Relaxed structures from a DFT study of the gas-phase addition MoO2F2 + SiH4 → MoH(O)(SiH3O)F2

They can include metastable forms and fragments. Learned potentials proposed many of the starting structures.

A free molecule (2 F, 4 H, 1 Mo, 2 O and 1 Si atoms, singlet), relaxed in ωB97X-D3(BJ):
10
pbc="F F F"
Mo 0.415 1.009 -1.018
F 2.107 1.289 -1.726
F -0.074 0.221 -2.627
H 1.439 0.554 0.241
O -0.065 2.543 -0.673
O -0.726 -0.022 -0.012
Si -0.763 -1.163 1.203
H -0.456 -0.486 2.483
H -2.125 -1.741 1.217
H 0.25 -2.205 0.912
